Relaxed structures from a DFT study of Fe on Al's site at the threading edge (a-type) dislocation in AlN (P63mc)

They can include metastable forms and reference structures, such as a clean host or a free molecule. Learned potentials proposed many of the starting structures, and made any amorphous part.

The defect in the dipole's cell (Al339FeN340, net moment 5 μB), relaxed in r2SCAN:
680
Lattice="26.4386 0 -0.0002 1.6211 26.9622 -0.0001 0 0 9.9566" pbc="T T T"
Al 18.101 19.388 -0.001
Al 19.902 22.076 0.08
N 8.997 9.065 1.821
N 22.236 16.191 1.841
N 23.61 18.957 1.835
N 22.154 0.148 1.899
N 18.886 0.207 1.901
N 25.453 0.239 1.898
N 2.343 0.411 1.896
N 15.557 0.401 1.898
N 5.666 0.589 1.897
N 12.243 0.588 1.899
N 8.957 0.673 1.899
N 20.548 2.826 1.895
N 23.779 2.823 1.895
N 0.611 2.919 1.896
N 17.299 2.919 1.898
N 3.928 3.089 1.897
N 13.992 3.104 1.899
N 7.289 3.302 1.9
N 10.639 3.315 1.901
N 18.994 5.529 1.893
N 22.173 5.478 1.891
N 25.359 5.509 1.892
N 2.145 5.629 1.897
N 15.787 5.66 1.899
N 5.438 5.845 1.905
N 12.5 5.886 1.907
N 8.985 6.253 1.932
N 20.66 8.193 1.884
N 23.724 8.174 1.883
N 17.62 8.306 1.885
N 26.779 8.256 1.883
N 3.344 8.441 1.88
N 14.639 8.499 1.881
N 6.227 8.73 1.857
N 11.773 8.779 1.856
N 22.204 10.876 1.875
N 25.193 10.915 1.874
N 19.227 10.974 1.877
N 1.703 11.096 1.877
N 16.296 11.181 1.881
N 4.607 11.352 1.872
N 13.393 11.408 1.872
N 7.499 11.615 1.858
N 10.493 11.634 1.858
N 20.741 13.618 1.868
N 23.696 13.563 1.864
N 26.616 13.747 1.872
N 17.845 13.872 1.881
N 3.079 14.004 1.876
N 14.926 14.075 1.877
N 6.003 14.227 1.871
N 8.997 14.313 1.869
N 11.994 14.258 1.872
N 25.114 16.368 1.86
N 19.394 16.559 1.882
N 1.553 16.661 1.876
N 16.462 16.753 1.879
N 4.49 16.868 1.876
N 13.508 16.912 1.878
N 7.485 16.98 1.876
N 10.506 16.994 1.876
N 21.055 19.233 1.923
N 26.378 19.304 1.869
N 18.091 19.41 1.879
N 2.886 19.5 1.877
N 5.915 19.625 1.88
N 15.096 19.562 1.884
N 8.983 19.679 1.882
N 12.053 19.656 1.883
N 24.043 21.771 1.902
N 20.011 21.991 1.868
N 27.376 22.031 1.892
N 16.87 22.149 1.892
N 4.172 22.203 1.889
N 7.368 22.308 1.889
N 10.54 22.336 1.889
N 13.704 22.281 1.89
N 22.118 24.418 1.908
N 25.481 24.505 1.902
N 2.392 24.705 1.895
N 18.729 24.677 1.9
N 15.432 24.85 1.896
N 5.69 24.873 1.894
N 8.946 24.97 1.894
N 12.181 24.963 1.895
Al 18.909 2.018 2.474
Al 22.16 1.96 2.474
Al 25.431 2.04 2.475
Al 2.301 2.202 2.476
Al 15.609 2.197 2.476
Al 5.638 2.39 2.476
Al 12.283 2.394 2.476
Al 8.965 2.486 2.476
Al 20.573 4.626 2.477
Al 23.771 4.622 2.477
Al 0.556 4.713 2.478
Al 17.364 4.72 2.478
Al 3.828 4.876 2.481
Al 14.101 4.896 2.48
Al 7.181 5.089 2.503
Al 10.741 5.111 2.497
Al 19.104 7.327 2.481
Al 22.186 7.274 2.479
Al 25.278 7.304 2.48
Al 1.911 7.419 2.483
Al 16.055 7.455 2.483
Al 4.915 7.612 2.485
Al 13.074 7.651 2.485
Al 7.753 7.921 2.489
Al 10.264 7.953 2.494
Al 20.689 9.983 2.48
Al 23.71 9.962 2.479
Al 26.719 10.047 2.479
Al 17.7 10.103 2.481
Al 3.238 10.238 2.478
Al 14.764 10.301 2.478
Al 6.14 10.508 2.474
Al 11.867 10.552 2.475
Al 9.001 10.764 2.473
Al 22.206 12.652 2.476
Al 25.201 12.692 2.476
Al 19.229 12.759 2.479
Al 1.701 12.888 2.476
Al 16.32 12.985 2.478
Al 4.608 13.141 2.475
Al 13.405 13.196 2.476
Al 7.52 13.366 2.478
Al 10.483 13.383 2.478
Al 23.717 15.318 2.473
Al 20.726 15.383 2.478
Al 26.631 15.528 2.474
Al 17.862 15.677 2.477
Al 3.083 15.797 2.476
Al 14.938 15.869 2.477
Al 6.016 16.001 2.477
Al 11.987 16.032 2.478
Al 8.999 16.082 2.478
Al 22.248 17.902 2.459
Al 25.083 18.133 2.464
Al 19.501 18.374 2.475
Al 1.475 18.455 2.474
Al 16.548 18.546 2.477
Al 4.434 18.653 2.475
Al 13.549 18.697 2.477
Al 7.462 18.76 2.476
Al 10.512 18.774 2.476
Al 22.672 20.474 2.452
Al 25.837 21.036 2.457
Al 18.431 21.184 2.453
Al 2.615 21.271 2.466
Al 15.249 21.346 2.471
Al 5.8 21.406 2.471
Al 12.106 21.442 2.474
Al 8.961 21.463 2.473
Al 23.834 23.582 2.465
Al 20.357 23.699 2.458
Al 27.213 23.811 2.468
Al 17.034 23.937 2.467
Al 4.082 23.987 2.471
Al 7.338 24.097 2.472
Al 10.56 24.126 2.473
Al 13.778 24.072 2.473
Al 22.132 26.258 2.47
Al 25.442 26.317 2.471
Al 2.337 26.495 2.473
Al 18.8 26.463 2.471
Al 15.484 26.647 2.473
Al 5.659 26.666 2.473
Al 8.946 26.769 2.473
Al 12.204 26.764 2.473
N 7.72 7.836 4.343
N 10.294 7.855 4.344
N 9.004 10.733 4.33
N 23.725 15.293 4.346
N 22.235 17.852 4.318
N 25.08 18.11 4.333
N 18.907 2.039 4.386
N 22.161 1.98 4.386
N 25.433 2.065 4.384
N 2.304 2.232 4.385
N 15.607 2.223 4.387
N 5.643 2.418 4.39
N 12.28 2.419 4.391
N 8.965 2.509 4.391
N 20.574 4.638 4.381
N 23.771 4.636 4.38
N 0.554 4.731 4.381
N 17.367 4.733 4.383
N 3.825 4.899 4.386
N 14.107 4.914 4.387
N 7.203 5.125 4.394
N 10.731 5.139 4.395
N 19.109 7.323 4.373
N 22.187 7.274 4.373
N 25.274 7.304 4.372
N 1.899 7.413 4.37
N 16.07 7.443 4.371
N 4.886 7.588 4.364
N 13.107 7.623 4.364
N 20.686 9.972 4.368
N 23.712 9.954 4.366
N 26.726 10.034 4.366
N 17.693 10.085 4.369
N 3.246 10.219 4.366
N 14.76 10.279 4.368
N 6.146 10.48 4.356
N 11.864 10.522 4.355
N 22.204 12.637 4.361
N 19.213 12.737 4.364
N 25.214 12.675 4.36
N 1.718 12.868 4.364
N 16.307 12.962 4.369
N 4.624 13.119 4.363
N 13.393 13.173 4.364
N 7.53 13.346 4.353
N 10.478 13.363 4.353
N 20.709 15.353 4.353
N 26.644 15.509 4.358
N 17.852 15.654 4.367
N 3.096 15.777 4.365
N 14.929 15.85 4.369
N 6.025 15.986 4.363
N 11.981 16.018 4.364
N 9 16.071 4.362
N 19.495 18.347 4.368
N 1.47 18.436 4.365
N 16.551 18.534 4.372
N 4.433 18.644 4.369
N 13.549 18.689 4.372
N 7.462 18.756 4.37
N 10.511 18.77 4.371
N 22.63 20.54 4.381
N 25.813 21.044 4.388
N 18.412 21.183 4.373
N 2.603 21.278 4.383
N 15.254 21.348 4.381
N 5.796 21.415 4.379
N 12.109 21.447 4.379
N 8.96 21.471 4.378
N 23.828 23.607 4.394
N 20.359 23.756 4.38
N 27.209 23.836 4.386
N 4.081 24.01 4.383
N 17.035 23.958 4.388
N 7.339 24.116 4.382
N 10.561 24.142 4.382
N 13.78 24.088 4.384
N 22.13 26.28 4.393
N 25.443 26.344 4.388
N 2.339 26.526 4.385
N 18.798 26.497 4.386
N 5.663 26.694 4.386
N 15.482 26.672 4.388
N 8.949 26.792 4.386
N 12.204 26.785 4.387
Al 5.427 5.855 4.941
Al 12.515 5.893 4.939
Al 8.99 6.31 4.862
Al 9 9.006 4.943
Al 23.571 18.925 4.946
Al 18.884 0.235 4.962
Al 22.157 0.173 4.961
Al 25.457 0.268 4.961
Al 2.346 0.441 4.963
Al 15.553 0.43 4.964
Al 5.669 0.614 4.962
Al 12.241 0.611 4.962
Al 8.958 0.692 4.961
Al 20.548 2.845 4.963
Al 23.782 2.844 4.962
Al 0.613 2.945 4.961
Al 17.298 2.942 4.961
Al 3.928 3.117 4.96
Al 13.992 3.128 4.96
Al 7.29 3.33 4.954
Al 10.639 3.339 4.954
Al 18.999 5.539 4.962
Al 22.175 5.489 4.963
Al 25.357 5.522 4.961
Al 2.136 5.642 4.957
Al 15.797 5.669 4.957
Al 20.66 8.19 4.966
Al 23.723 8.173 4.966
Al 17.623 8.297 4.966
Al 26.778 8.252 4.966
Al 3.339 8.428 4.965
Al 14.647 8.482 4.965
Al 6.231 8.697 4.956
Al 11.77 8.741 4.957
Al 22.203 10.866 4.968
Al 25.2 10.903 4.968
Al 19.218 10.959 4.968
Al 1.714 11.079 4.966
Al 16.287 11.161 4.966
Al 4.621 11.33 4.963
Al 13.382 11.384 4.965
Al 7.512 11.586 4.961
Al 10.484 11.604 4.962
Al 23.703 13.546 4.969
Al 20.731 13.597 4.969
Al 26.631 13.729 4.965
Al 17.832 13.849 4.965
Al 3.097 13.982 4.964
Al 14.912 14.053 4.967
Al 6.019 14.207 4.965
Al 11.982 14.238 4.966
Al 8.999 14.297 4.964
Al 22.233 16.165 4.964
Al 25.117 16.35 4.963
Al 19.388 16.526 4.962
Al 1.562 16.639 4.964
Al 16.456 16.732 4.97
Al 4.498 16.851 4.967
Al 13.501 16.896 4.969
Al 7.489 16.969 4.967
Al 10.503 16.983 4.967
Al 21.084 19.124 4.98
Al 26.349 19.278 4.969
Al 18.105 19.392 4.978
Al 2.872 19.488 4.97
Al 5.91 19.622 4.969
Al 15.102 19.55 4.972
Al 8.981 19.677 4.968
Al 12.054 19.652 4.969
Al 24.029 21.778 4.954
Al 27.364 22.044 4.963
Al 4.166 22.217 4.965
Al 16.863 22.165 4.973
Al 7.366 22.319 4.966
Al 10.541 22.344 4.966
Al 13.706 22.289 4.968
Al 22.124 24.45 4.965
Al 25.483 24.533 4.962
Al 2.391 24.733 4.964
Al 18.717 24.717 4.972
Al 5.691 24.896 4.964
Al 15.43 24.872 4.966
Al 8.947 24.988 4.964
Al 12.181 24.979 4.964
Al 19.89 22.101 5.064
N 6.227 8.73 6.836
N 11.773 8.779 6.834
N 8.997 9.065 6.799
N 7.499 11.615 6.836
N 10.493 11.634 6.836
N 20.742 13.618 6.846
N 23.696 13.565 6.843
N 6.003 14.227 6.849
N 8.997 14.313 6.847
N 11.994 14.258 6.85
N 22.236 16.192 6.82
N 25.115 16.368 6.839
N 23.613 18.953 6.804
N 20.008 21.996 6.847
N 22.154 0.148 6.878
N 18.886 0.207 6.879
N 25.453 0.239 6.876
N 2.344 0.411 6.874
N 15.557 0.402 6.877
N 5.666 0.589 6.876
N 12.243 0.588 6.877
N 8.957 0.673 6.878
N 20.548 2.826 6.873
N 23.779 2.823 6.873
N 0.611 2.919 6.874
N 17.299 2.92 6.876
N 3.928 3.089 6.875
N 13.992 3.104 6.877
N 7.289 3.302 6.879
N 10.639 3.315 6.88
N 18.994 5.53 6.871
N 22.173 5.478 6.869
N 25.359 5.509 6.87
N 2.145 5.629 6.875
N 15.787 5.66 6.877
N 5.438 5.845 6.883
N 12.5 5.886 6.885
N 8.985 6.253 6.91
N 20.66 8.193 6.862
N 23.724 8.174 6.861
N 17.62 8.306 6.863
N 26.779 8.256 6.861
N 3.344 8.441 6.858
N 14.639 8.499 6.859
N 22.204 10.876 6.853
N 25.193 10.915 6.853
N 19.226 10.974 6.856
N 1.703 11.096 6.855
N 16.296 11.181 6.859
N 4.607 11.352 6.85
N 13.392 11.408 6.851
N 26.616 13.747 6.85
N 17.845 13.873 6.858
N 3.079 14.004 6.854
N 14.925 14.076 6.856
N 19.394 16.557 6.853
N 1.553 16.66 6.854
N 16.462 16.753 6.859
N 4.49 16.868 6.854
N 13.508 16.912 6.857
N 7.485 16.98 6.854
N 10.506 16.994 6.855
N 21.049 19.223 6.851
N 26.377 19.302 6.85
N 18.086 19.414 6.854
N 2.886 19.5 6.856
N 5.915 19.625 6.859
N 15.096 19.561 6.861
N 8.983 19.679 6.86
N 12.052 19.656 6.861
N 24.048 21.774 6.868
N 27.377 22.032 6.868
N 4.172 22.203 6.867
N 16.868 22.151 6.87
N 7.368 22.308 6.867
N 10.54 22.336 6.867
N 13.703 22.281 6.868
N 22.118 24.418 6.887
N 25.482 24.506 6.88
N 2.392 24.705 6.873
N 18.728 24.68 6.879
N 5.69 24.873 6.872
N 15.432 24.851 6.875
N 8.946 24.97 6.872
N 12.181 24.963 6.873
Al 22.235 17.913 7.424
Al 25.079 18.133 7.447
Al 19.504 18.379 7.44
Al 22.678 20.477 7.411
Al 25.838 21.038 7.433
Al 18.429 21.185 7.431
Al 2.615 21.271 7.444
Al 15.249 21.346 7.449
Al 5.8 21.407 7.449
Al 23.836 23.581 7.443
Al 20.356 23.699 7.441
Al 27.214 23.811 7.446
Al 17.033 23.938 7.445
Al 4.082 23.987 7.449
Al 22.132 26.258 7.449
Al 25.442 26.317 7.449
Al 18.91 2.018 7.453
Al 22.16 1.96 7.452
Al 25.431 2.04 7.453
Al 2.301 2.203 7.454
Al 15.609 2.197 7.454
Al 5.638 2.39 7.454
Al 12.283 2.394 7.454
Al 8.964 2.487 7.454
Al 20.573 4.626 7.455
Al 23.771 4.622 7.455
Al 0.556 4.713 7.456
Al 17.364 4.72 7.456
Al 3.828 4.876 7.459
Al 14.101 4.896 7.459
Al 7.181 5.089 7.481
Al 10.741 5.111 7.476
Al 19.104 7.327 7.459
Al 22.186 7.274 7.458
Al 25.278 7.304 7.458
Al 1.911 7.419 7.461
Al 16.055 7.455 7.461
Al 4.915 7.612 7.463
Al 13.074 7.651 7.463
Al 7.753 7.921 7.468
Al 10.264 7.953 7.472
Al 20.689 9.983 7.458
Al 23.71 9.962 7.457
Al 26.719 10.048 7.458
Al 17.7 10.103 7.459
Al 3.238 10.238 7.457
Al 14.764 10.302 7.457
Al 6.14 10.508 7.452
Al 11.867 10.552 7.453
Al 9.001 10.764 7.451
Al 22.206 12.653 7.454
Al 25.201 12.693 7.455
Al 19.229 12.76 7.457
Al 1.701 12.888 7.454
Al 16.32 12.985 7.455
Al 4.608 13.141 7.453
Al 13.405 13.196 7.455
Al 7.52 13.366 7.456
Al 10.483 13.383 7.456
Al 23.715 15.321 7.452
Al 20.725 15.385 7.454
Al 26.631 15.529 7.452
Al 17.864 15.678 7.456
Al 3.083 15.797 7.454
Al 14.938 15.869 7.456
Al 6.016 16.001 7.456
Al 11.987 16.032 7.457
Al 8.999 16.082 7.456
Al 1.475 18.455 7.453
Al 16.549 18.547 7.457
Al 4.434 18.652 7.454
Al 13.549 18.697 7.455
Al 7.462 18.76 7.454
Al 10.512 18.774 7.455
Al 12.106 21.442 7.452
Al 8.961 21.463 7.452
Al 7.338 24.097 7.451
Al 10.56 24.126 7.452
Al 13.778 24.072 7.451
Al 2.337 26.495 7.451
Al 18.8 26.464 7.451
Al 15.484 26.647 7.451
Al 5.659 26.666 7.451
Al 8.946 26.769 7.451
Al 12.204 26.764 7.452
N 1.898 7.414 9.348
N 16.07 7.443 9.349
N 4.885 7.589 9.342
N 13.107 7.622 9.343
N 7.72 7.836 9.322
N 10.294 7.855 9.323
N 20.686 9.972 9.346
N 23.711 9.954 9.345
N 26.725 10.035 9.344
N 17.693 10.084 9.347
N 3.245 10.219 9.344
N 14.76 10.278 9.346
N 6.146 10.481 9.334
N 11.864 10.521 9.333
N 9.003 10.733 9.308
N 22.203 12.637 9.339
N 19.212 12.736 9.342
N 25.212 12.677 9.338
N 1.716 12.869 9.343
N 16.305 12.959 9.347
N 4.623 13.119 9.341
N 13.392 13.173 9.342
N 7.53 13.346 9.331
N 10.477 13.363 9.332
N 23.718 15.298 9.326
N 20.705 15.351 9.331
N 26.639 15.512 9.337
N 17.847 15.645 9.347
N 3.094 15.777 9.343
N 14.927 15.849 9.347
N 6.024 15.987 9.341
N 11.98 16.017 9.343
N 8.999 16.071 9.34
N 22.214 17.86 9.293
N 25.056 18.118 9.318
N 19.453 18.308 9.325
N 1.463 18.436 9.343
N 4.431 18.643 9.348
N 7.46 18.756 9.348
N 10.51 18.77 9.349
N 22.697 20.577 9.327
N 18.404 21.179 9.349
N 18.907 2.038 9.365
N 22.161 1.98 9.364
N 25.434 2.066 9.363
N 2.304 2.233 9.364
N 15.608 2.222 9.365
N 5.644 2.418 9.368
N 12.28 2.418 9.369
N 8.966 2.509 9.369
N 20.574 4.638 9.359
N 23.771 4.636 9.359
N 0.554 4.731 9.36
N 17.367 4.732 9.361
N 3.826 4.899 9.364
N 14.107 4.914 9.366
N 7.203 5.125 9.372
N 10.731 5.138 9.373
N 19.109 7.323 9.351
N 22.187 7.274 9.351
N 25.274 7.305 9.35
N 16.543 18.533 9.353
N 13.546 18.689 9.351
N 25.827 21.052 9.366
N 2.606 21.279 9.36
N 15.252 21.349 9.359
N 5.796 21.415 9.357
N 12.108 21.448 9.357
N 8.96 21.471 9.356
N 23.837 23.613 9.373
N 20.361 23.745 9.362
N 27.212 23.839 9.364
N 4.081 24.011 9.362
N 17.035 23.957 9.366
N 7.34 24.116 9.361
N 10.561 24.142 9.361
N 13.779 24.088 9.363
N 22.13 26.279 9.371
N 25.445 26.346 9.366
N 2.34 26.527 9.363
N 18.799 26.493 9.365
N 5.663 26.695 9.364
N 15.482 26.672 9.366
N 8.949 26.792 9.364
N 12.204 26.785 9.365
Al 8.99 6.31 9.84
Al 18.884 0.234 9.941
Al 22.157 0.173 9.939
Al 25.458 0.269 9.94
Al 2.346 0.442 9.941
Al 15.554 0.429 9.943
Al 5.669 0.614 9.94
Al 12.242 0.61 9.94
Al 8.958 0.692 9.939
Al 20.548 2.845 9.941
Al 23.782 2.844 9.94
Al 0.613 2.945 9.94
Al 17.298 2.942 9.94
Al 3.928 3.117 9.938
Al 13.992 3.128 9.938
Al 7.29 3.331 9.932
Al 10.639 3.339 9.932
Al 18.999 5.539 9.94
Al 22.175 5.489 9.941
Al 25.357 5.522 9.939
Al 2.136 5.642 9.936
Al 15.797 5.669 9.935
Al 5.427 5.855 9.919
Al 12.515 5.892 9.917
Al 20.66 8.189 9.944
Al 23.723 8.173 9.944
Al 17.623 8.297 9.944
Al 26.778 8.252 9.944
Al 3.339 8.429 9.944
Al 14.646 8.481 9.944
Al 6.231 8.698 9.935
Al 11.769 8.741 9.935
Al 8.999 9.006 9.921
Al 22.203 10.866 9.946
Al 25.2 10.905 9.946
Al 19.218 10.958 9.946
Al 1.713 11.08 9.944
Al 16.286 11.159 9.944
Al 4.62 11.33 9.942
Al 13.382 11.383 9.943
Al 7.512 11.586 9.94
Al 10.484 11.604 9.94
Al 23.701 13.549 9.946
Al 20.73 13.596 9.947
Al 26.629 13.731 9.943
Al 17.829 13.845 9.944
Al 3.096 13.982 9.943
Al 14.912 14.053 9.945
Al 6.018 14.207 9.943
Al 11.982 14.238 9.944
Al 8.999 14.297 9.942
Al 22.224 16.169 9.945
Al 25.111 16.355 9.942
Al 19.383 16.518 9.943
Al 1.559 16.639 9.943
Al 16.455 16.731 9.946
Al 4.497 16.851 9.946
Al 13.5 16.896 9.947
Al 7.488 16.969 9.945
Al 10.503 16.983 9.946
Al 23.543 18.946 9.933
Fe 21.037 19.254 9.942
Al 26.34 19.281 9.945
Al 2.868 19.488 9.948
Al 5.908 19.621 9.947
Al 8.98 19.677 9.946
Al 12.052 19.652 9.947
Al 24.054 21.788 9.933
Al 27.371 22.046 9.942
Al 4.168 22.217 9.944
Al 7.366 22.319 9.944
Al 10.541 22.344 9.944
Al 13.705 22.289 9.946
Al 22.126 24.447 9.942
Al 25.486 24.538 9.94
Al 2.393 24.734 9.942
Al 18.72 24.71 9.95
Al 5.691 24.896 9.942
Al 15.43 24.872 9.944
Al 8.947 24.988 9.942
Al 12.181 24.98 9.943
Al 15.097 19.551 9.951
Al 16.862 22.164 9.951
